Relaxed surfaces of Ti3N5Sc3 (R3m)

Miller indices refer to the conventional cell with roughly a = 3.1 Å, c = 45.0 Å. A slab's termination, or an adsorbate's site, needn't be the most stable one. Unless it was free, the lattice is the bulk crystal's, which may come from another functional.

A (0 1 -1 11) slab (25 N, 15 Sc and 15 Ti atoms), relaxed in r2SCAN with the first 11 atoms held:
55
Lattice="3.0846 0 0 1.5423 17.9285 0 0 0 24.4247" pbc="T T F"
Ti 1.542 2.32 11.925
N 3.085 0.906 12.066
N 1.542 15.608 12.087
Sc 3.085 17.21 12.069
Ti 3.085 14.138 12.191
N 1.542 9.47 12.336
Sc 3.085 11.023 12.286
N 1.542 12.656 12.288
N 1.542 6.249 12.361
Sc 3.085 7.882 12.363
Ti 3.085 4.832 12.5
N 3.085 0.561 7.648
Sc 1.542 2.139 7.631
N 3.085 3.817 7.572
Ti 1.542 5.101 7.668
N 1.542 12.42 7.799
Sc 3.085 14.009 7.825
N 1.542 15.595 7.814
N 1.542 9.157 7.912
Sc 3.085 10.892 7.883
Ti 3.085 17.05 7.906
Ti 3.085 7.835 8.107
Ti 3.085 3.769 9.742
N 1.542 2.329 9.796
Sc 3.085 0.773 9.877
N 3.085 17.065 9.851
N 3.085 10.947 10.036
N 3.085 14.114 9.989
Ti 1.542 15.556 10.006
N 3.085 7.736 10.126
Sc 1.542 9.371 10.146
Sc 1.542 12.515 10.059
Ti 1.542 6.262 10.245
Ti 3.085 0.902 14.174
Sc 1.542 15.727 14.261
N 3.085 17.36 14.301
Ti 1.542 12.712 14.363
N 3.085 14.147 14.363
Sc 1.542 9.526 14.509
N 3.085 11.181 14.524
N 3.085 4.829 14.649
Sc 1.542 6.411 14.608
N 3.085 8.008 14.623
Ti 1.542 3.392 14.677
Ti 3.085 17.245 16.302
Ti 3.085 11.21 16.47
Sc 3.085 14.234 16.514
N 1.542 15.921 16.509
N 1.542 12.677 16.565
N 1.542 9.772 16.718
Ti 3.085 2.035 16.75
Sc 3.085 5.001 16.832
Sc 3.085 8.109 16.775
N 1.542 3.297 16.854
N 1.542 6.523 16.876

A (0 1 -1 14) slab (25 N, 15 Sc and 15 Ti atoms), relaxed in r2SCAN with the first 19 atoms held:
55
Lattice="3.0846 0 0 0 19.5167 0 0 0 24.3178" pbc="T T F"
N 0 9.082 10.331
Sc 1.542 10.675 10.497
N 0 12.289 10.679
Ti 1.542 13.71 10.702
Ti 0 16.139 11.561
N 1.542 17.563 11.585
Sc 0 19.185 11.775
N 1.542 1.249 11.929
Sc 0 2.798 12.058
N 1.542 4.42 12.247
Ti 0 5.903 12.321
N 1.542 7.375 12.386
Sc 0 8.969 12.552
N 1.542 10.583 12.735
Ti 0 12.004 12.757
Ti 1.542 14.433 13.616
N 0 15.856 13.64
Sc 1.542 17.479 13.83
N 0 19.059 13.985
N 1.542 1.383 7.497
Ti 0 0.074 7.609
Sc 0 3.158 7.68
N 1.542 4.68 7.758
Sc 0 6.265 7.97
N 1.542 7.842 8.13
N 1.542 10.741 8.289
Ti 0 9.282 8.384
Sc 0 12.327 8.468
N 1.542 14.003 8.578
Ti 0 15.298 8.766
N 0 19.279 9.544
Ti 1.542 17.82 9.561
Sc 1.542 1.397 9.753
N 0 2.973 9.811
Sc 1.542 4.532 10.021
N 0 6.128 10.129
Ti 1.542 7.563 10.317
Sc 1.542 1.066 14.079
N 0 2.703 14.295
Ti 1.542 4.244 14.318
N 0 5.673 14.477
Sc 1.542 7.241 14.545
Ti 1.542 10.34 14.742
N 0 8.879 14.792
Ti 0 12.831 15.543
N 1.542 14.115 15.728
Sc 0 15.806 15.865
N 1.542 17.327 16.076
Ti 0 2.512 16.229
Sc 0 18.909 16.158
N 1.542 1.051 16.303
N 1.542 3.962 16.505
Sc 0 5.505 16.616
Ti 0 8.54 16.701
N 1.542 7.235 16.817

A (01-18) slab (25 N, 15 Sc and 15 Ti atoms), relaxed in r2SCAN with the first 21 atoms held:
55
Lattice="3.0846 0 0 0 16.6204 0 0 0 27.1994" pbc="T T F"
Sc 1.542 14.753 11.463
N 0 13.221 11.722
Sc 1.542 11.651 11.963
N 0 10.032 12.18
Ti 0 6.081 12.277
Ti 1.542 8.647 12.509
N 1.542 4.699 12.607
Sc 0 3.089 12.829
N 1.542 1.505 13.063
Ti 0 0.061 13.364
N 1.542 15.227 13.659
Sc 0 13.608 13.877
N 1.542 12.076 14.135
Sc 0 10.506 14.376
N 1.542 8.887 14.594
Ti 1.542 4.936 14.691
Ti 0 7.502 14.922
N 0 3.554 15.02
Sc 1.542 1.945 15.243
N 0 0.36 15.476
Ti 1.542 15.537 15.777
N 1.542 6.893 7.706
Ti 0 8.095 7.722
Sc 0 5.25 8.054
N 1.542 3.722 8.282
Ti 0 2.339 8.738
N 1.542 0.893 8.839
Sc 0 15.954 9.065
N 1.542 14.388 9.263
Sc 0 12.881 9.552
N 1.542 11.229 9.801
Ti 1.542 7.208 9.909
Ti 0 9.891 10.079
N 0 5.784 10.19
Sc 1.542 4.258 10.464
N 0 2.634 10.662
Ti 1.542 1.163 11.01
N 0 16.349 11.197
N 0 14.054 16.09
Sc 1.542 12.422 16.28
N 0 10.932 16.596
Sc 1.542 9.352 16.79
N 0 7.794 17.032
Ti 0 3.69 17.117
Ti 1.542 6.371 17.282
N 1.542 2.353 17.406
Sc 0 0.723 17.626
N 1.542 15.807 17.903
Ti 0 14.341 18.022
N 1.542 12.957 18.452
Sc 0 11.334 18.716
N 1.542 9.783 19.03
Sc 0 8.297 19.184
Ti 0 5.434 19.467
N 1.542 6.618 19.502
